Relaxed crystal structures

Cs2NbOCl5 (I4mm), relaxed in r2SCANh:
{"group": "I4mm", "cell": {"a": 7.135, "c": 10.776}, "sites": [["Cs", "4b", 0, 0.5, 0.25], ["Nb", "2a", 0, 0, 0.0194], ["O", "2a", 0, 0, 0.178], ["Cl", "2a", 0, 0, 0.773], ["Cl", "8c", 0.2388, 0.2388, -0.0012]]}

Cs2NbOCl4F (I4mm), relaxed in r2SCANh:
{"group": "I4mm", "cell": {"a": 7.042, "c": 10.532}, "sites": [["Cs", "4b", 0, 0.5, 0.25], ["Nb", "2a", 0, 0, 0.0142], ["O", "2a", 0, 0, 0.1782], ["F", "2a", 0, 0, 0.8203], ["Cl", "8c", 0.2435, 0.2435, -0.0029]]}

Cs2NbOBr5 (I4mm), relaxed in r2SCANh:
{"group": "I4mm", "cell": {"a": 7.507, "c": 11.166}, "sites": [["Cs", "4b", 0, 0.5, 0.25], ["Nb", "2a", 0, 0, 0.0205], ["O", "2a", 0, 0, 0.1729], ["Br", "2a", 0, 0, 0.766], ["Br", "8c", 0.2422, 0.2422, -0.0001]]}

TaNbO2N2 (P21), relaxed in r2SCANh:
{"group": "P2_1", "cell": {"a": 4.966, "b": 5.028, "c": 5.174, "beta": 99.66}, "sites": [["Nb", "2a", 0.2945, 0.047, 0.9689], ["Ta", "2a", 0.7093, 0.9541, 0.534], ["O", "2a", 0.0627, 0.3272, 0.0988], ["O", "2a", 0.9396, 0.6785, 0.4029], ["N", "2a", 0.4459, 0.7562, 0.2273], ["N", "2a", 0.5552, 0.245, 0.2733]]}

TaNbO2N2 (Pc), relaxed in r2SCANh:
{"group": "Pc", "cell": {"a": 4.966, "b": 5.027, "c": 5.176, "beta": 99.65}, "sites": [["Nb", "2a", 0.2935, 0.797, 0.219], ["Ta", "2a", 0.7084, 0.7039, 0.7837], ["O", "2a", 0.0617, 0.0748, 0.3463], ["O", "2a", 0.9386, 0.4268, 0.6498], ["N", "2a", 0.4469, 0.5084, 0.4772], ["N", "2a", 0.5562, 0.9973, 0.5239]]}

TaNbO2N2 (P-1), relaxed in r2SCANh:
{"group": "P-1", "cell": {"a": 4.967, "b": 5.027, "c": 5.175, "alpha": 89.85, "beta": 99.68, "gamma": 90.2}, "sites": [["Nb", "2i", 0.2944, 0.0466, 0.2181], ["Ta", "2i", 0.2908, 0.4534, 0.7169], ["O", "2i", 0.0617, 0.3252, 0.3486], ["O", "2i", 0.0614, 0.1768, 0.8478], ["N", "2i", 0.4456, 0.7551, 0.4767], ["N", "2i", 0.4452, 0.744, 0.9771]]}

ZrNbO3N (P21), relaxed in r2SCANh:
{"group": "P2_1", "cell": {"a": 5.063, "b": 5.098, "c": 5.296, "beta": 98.92}, "sites": [["Nb", "2a", 0.2892, 0.045, 0.9667], ["Zr", "2a", 0.7207, 0.9501, 0.5337], ["O", "2a", 0.0567, 0.2861, 0.1048], ["O", "2a", 0.926, 0.6498, 0.3888], ["N", "2a", 0.4501, 0.7559, 0.204], ["O", "2a", 0.5518, 0.2449, 0.2752]]}

Rb2NbOCl5 (I4mm), relaxed in r2SCANh:
{"group": "I4mm", "cell": {"a": 6.973, "c": 10.28}, "sites": [["Rb", "4b", 0, 0.5, 0], ["Nb", "2a", 0, 0, 0.23], ["O", "2a", 0, 0, 0.0635], ["Cl", "2a", 0, 0, 0.4864], ["Cl", "8c", 0.2438, 0.2438, 0.2523]]}

Cs2NbSF5 (I4mm), relaxed in r2SCANh:
{"group": "I4mm", "cell": {"a": 6.91, "c": 9.18}, "sites": [["Cs", "4b", 0, 0.5, 0.25], ["Nb", "2a", 0, 0, 0.0032], ["S", "2a", 0, 0, 0.2472], ["F", "2a", 0, 0, 0.7832], ["F", "8c", 0.1975, 0.1975, -0.0205]]}

Cs2NbSCl5 (I4mm), relaxed in r2SCANh:
{"group": "I4mm", "cell": {"a": 7.302, "c": 10.608}, "sites": [["Cs", "4b", 0, 0.5, 0.25], ["Nb", "2a", 0, 0, 0.021], ["S", "2a", 0, 0, 0.2269], ["Cl", "2a", 0, 0, 0.7751], ["Cl", "8c", 0.2327, 0.2327, -0.0028]]}

Rb2NbSCl5 (I4mm), relaxed in r2SCANh:
{"group": "I4mm", "cell": {"a": 7.069, "c": 10.321}, "sites": [["Rb", "4b", 0, 0.5, 0], ["Nb", "2a", 0, 0, 0.2282], ["S", "2a", 0, 0, 0.0166], ["Cl", "2a", 0, 0, 0.4814], ["Cl", "8c", 0.2396, 0.2396, 0.2537]]}

Rb2NbSCl5 (Cm), relaxed in r2SCANh:
{"group": "Cm", "cell": {"a": 12.282, "b": 7.022, "c": 5.88, "beta": 91.42}, "sites": [["Rb", "2a", 0.3333, 0, 0.72], ["Rb", "2a", 0.6748, 0, 0.2274], ["Nb", "2a", 0.0123, 0, -0.0003], ["S", "2a", 0.1554, 0, 0.2251], ["Cl", "2a", 0.8333, 0, 0.7459], ["Cl", "4b", 0.9162, 0.2457, 0.2017], ["Cl", "4b", 0.0746, 0.241, 0.7429]]}

Rb2NbSCl5 (P4mm), relaxed in r2SCANh:
{"group": "P4mm", "cell": {"a": 6.86, "c": 5.684}, "sites": [["Rb", "2c", 0.5, 0, 0.5], ["Nb", "1a", 0, 0, 0.0621], ["S", "1a", 0, 0, 0.4443], ["Cl", "1b", 0.5, 0.5, 0.4747], ["Cl", "4d", 0.2358, 0.2358, -0.0341]]}
